Relaxed surfaces of La3Tl (Pm-3m)

Miller indices refer to the conventional cell with roughly a = 5.1 Å. A slab's termination, or an adsorbate's site, needn't be the most stable one. Unless it was free, the lattice is the bulk crystal's, which may come from another functional.

A (111) slab with NH2 added as an adsorbate (2 H, 9 La, 1 N and 3 Tl atoms, net moment 1.7 μB), relaxed in r2SCAN with the first 8 atoms held:
15
Lattice="7.18 0 0 3.59 6.218 0 0 0 21.5024" pbc="T T F"
La 1.883 1.087 6.556
La 5.297 1.087 6.556
La 3.59 4.043 6.556
Tl 7.18 4.145 6.712
Tl 3.59 2.073 9.501
La 7.18 2.073 9.501
La 5.385 5.182 9.501
La 8.975 5.182 9.501
Tl 10.754 6.211 12.266
La 3.583 0.097 12.479
La 1.855 3.023 12.492
La 5.427 3.155 12.466
N 7.271 4.2 14.059
H 8.045 4.637 14.572
H 6.69 3.863 14.83

A (111) slab with NH2 added as an adsorbate (2 H, 9 La, 1 N and 3 Tl atoms, net moment 1.5 μB), relaxed in r2SCAN with the first 8 atoms held:
15
Lattice="7.18 0 0 3.59 6.218 0 0 0 21.5024" pbc="T T F"
La 1.883 1.087 6.556
La 5.297 1.087 6.556
La 3.59 4.043 6.556
Tl 7.18 4.145 6.712
Tl 3.59 2.073 9.501
La 7.18 2.073 9.501
La 5.385 5.182 9.501
La 8.975 5.182 9.501
Tl 0.019 0.024 12.302
La 3.596 0.096 12.514
La 1.854 3.081 12.522
La 5.199 3.012 12.569
N 3.493 2.073 14.329
H 2.749 1.576 14.827
H 4.036 2.461 15.101

A (111) slab (9 La and 3 Tl atoms, net moment 1 μB), relaxed in r2SCAN with the first 8 atoms held:
12
Lattice="7.18 0 0 3.59 6.218 0 0 0 21.5024" pbc="T T F"
La 1.883 1.087 6.556
La 5.297 1.087 6.556
La 3.59 4.043 6.556
Tl 7.18 4.145 6.712
Tl 3.59 2.073 9.501
La 7.18 2.073 9.501
La 5.385 5.182 9.501
La 8.975 5.182 9.501
Tl 0.011 0.007 12.296
La 3.604 0.108 12.443
La 1.888 3.06 12.443
La 5.32 3.078 12.444
